Relaxed surfaces of RhSm2Ca5 (C2/m)

Miller indices refer to the conventional cell with roughly a = 39.2 Å, b = 4.0 Å, c = 7.8 Å, beta = 95.1°. A slab's termination, or an adsorbate's site, needn't be the most stable one. Unless it was free, the lattice is the bulk crystal's, which may come from another functional.

A (100) slab (20 Ca, 4 Rh and 8 Sm atoms), relaxed in r2SCAN with the first 14 atoms held:
32
Lattice="7.8218 0 0 0 7.968 0 0 0 32.2172" pbc="T T F"
Ca 0.317 0 13.279
Ca 4.28 0 13.292
Ca 0.317 3.984 13.279
Ca 4.28 3.984 13.292
Ca 2.277 1.992 16.054
Ca 2.277 5.976 16.054
Ca 6.228 1.992 16.164
Ca 6.228 5.976 16.164
Sm 0.383 0 18.943
Sm 4.198 0 18.886
Rh 2.224 1.992 18.862
Sm 0.383 3.984 18.943
Sm 4.198 3.984 18.886
Rh 2.224 5.976 18.862
Ca 4.25 0.006 7.819
Ca 0.348 3.979 7.824
Ca 4.25 3.99 7.819
Ca 0.348 7.963 7.824
Ca 2.3 1.992 10.53
Ca 6.205 1.991 10.506
Ca 2.3 5.976 10.53
Ca 6.205 5.975 10.506
Sm 6.295 1.992 21.382
Sm 6.295 5.976 21.382
Sm 2.462 1.992 21.578
Sm 2.462 5.976 21.578
Rh 4.498 0 22.009
Rh 4.498 3.984 22.009
Ca 0.287 0 24.029
Ca 0.287 3.984 24.029
Ca 4.464 1.992 24.329
Ca 4.464 5.976 24.329

A (40-1) slab (20 Ca, 4 Rh and 8 Sm atoms), relaxed in r2SCAN:
32
Lattice="3.984 0 0 1.992 23.9398 0 0 0 25.1655" pbc="T T F"
Ca 1.993 1.118 7.756
Ca 3.985 4.51 7.837
Ca 1.992 21.676 7.822
Ca 1.992 7.922 7.902
Sm 1.991 14.896 7.945
Ca 3.984 18.284 7.888
Sm 3.983 11.395 8.061
Rh 3.983 13.85 9.385
Rh 1.992 10.183 9.514
Ca 3.984 2.245 10.878
Ca 3.984 22.822 10.948
Ca 1.992 5.723 10.987
Sm 1.992 12.63 10.96
Ca 1.992 19.47 11.014
Sm 3.984 9.128 11.058
Ca 3.984 16.104 11.072
Ca 1.992 3.307 14.094
Sm 1.992 10.283 14.107
Sm 3.984 6.782 14.205
Ca 3.984 13.688 14.178
Ca 3.984 20.529 14.218
Ca 1.992 23.881 14.151
Ca 1.992 17.167 14.287
Rh 3.984 9.229 15.652
Rh 1.993 5.561 15.781
Sm 1.993 8.016 17.105
Sm 3.985 4.515 17.22
Ca 1.992 1.127 17.278
Ca 3.984 11.489 17.263
Ca 1.991 14.901 17.329
Ca 1.992 21.675 17.343
Ca 3.983 18.294 17.409

A (201) slab (20 Ca, 4 Rh and 8 Sm atoms), relaxed in r2SCAN:
32
Lattice="3.984 0 0 1.992 21.7549 0 0 0 28.9988" pbc="T T F"
Sm 1.992 15.39 8.135
Ca 3.984 19.057 8.126
Ca 3.984 0.869 8.604
Ca 1.992 4.329 9.142
Rh 3.983 16.584 9.41
Ca 3.984 7.715 9.853
Ca 1.992 11.216 10.278
Sm 3.983 14.405 11.233
Sm 1.991 17.555 11.166
Ca 3.984 20.995 11.523
Ca 3.984 2.703 11.998
Ca 1.992 6.018 12.741
Rh 1.992 15.334 12.92
Ca 3.983 9.447 13.255
Ca 1.991 12.741 14.065
Sm 3.984 16.203 14.53
Sm 1.992 19.365 14.469
Ca 1.993 1.073 14.933
Ca 3.985 4.367 15.744
Rh 3.984 20.234 16.079
Ca 1.992 7.796 16.258
Ca 3.984 11.111 17.001
Ca 1.992 14.573 17.476
Sm 3.985 18.014 17.833
Sm 1.993 21.163 17.765
Ca 1.992 2.598 18.721
Ca 3.984 6.099 19.146
Rh 1.993 18.984 19.589
Ca 1.992 9.485 19.857
Ca 3.984 12.945 20.395
Ca 1.992 16.512 20.873
Sm 3.984 20.179 20.863

A (20-1) slab (20 Ca, 4 Rh and 8 Sm atoms), relaxed in r2SCAN:
32
Lattice="3.984 0 0 1.992 20.4322 0 0 0 32.0011" pbc="T T F"
Ca 1.991 17.974 7.842
Ca 3.983 14.689 8.768
Sm 1.991 11.351 9.883
Ca 3.984 20.219 10.411
Sm 3.985 8.032 11.131
Ca 1.991 16.86 11.372
Rh 3.983 10.804 11.573
Ca 1.993 4.629 12.079
Ca 3.984 13.511 12.42
Rh 1.993 7.328 12.88
Ca 3.984 1.497 13.287
Sm 1.991 10.131 13.452
Ca 3.984 18.735 14.139
Sm 3.984 6.856 14.696
Ca 1.992 15.509 15.124
Ca 1.993 3.656 15.859
Ca 3.983 12.153 16.142
Ca 3.984 0.3 16.877
Sm 1.992 8.953 17.306
Ca 3.984 17.506 17.863
Sm 3.985 5.678 18.549
Ca 1.992 14.312 18.715
Rh 3.983 8.481 19.121
Ca 1.992 2.298 19.581
Ca 3.983 11.18 19.923
Rh 1.993 5.005 20.428
Ca 1.993 19.381 20.629
Sm 1.991 7.777 20.87
Ca 3.984 16.022 21.59
Sm 3.985 4.458 22.118
Ca 1.993 1.12 23.233
Ca 1.993 18.267 24.16
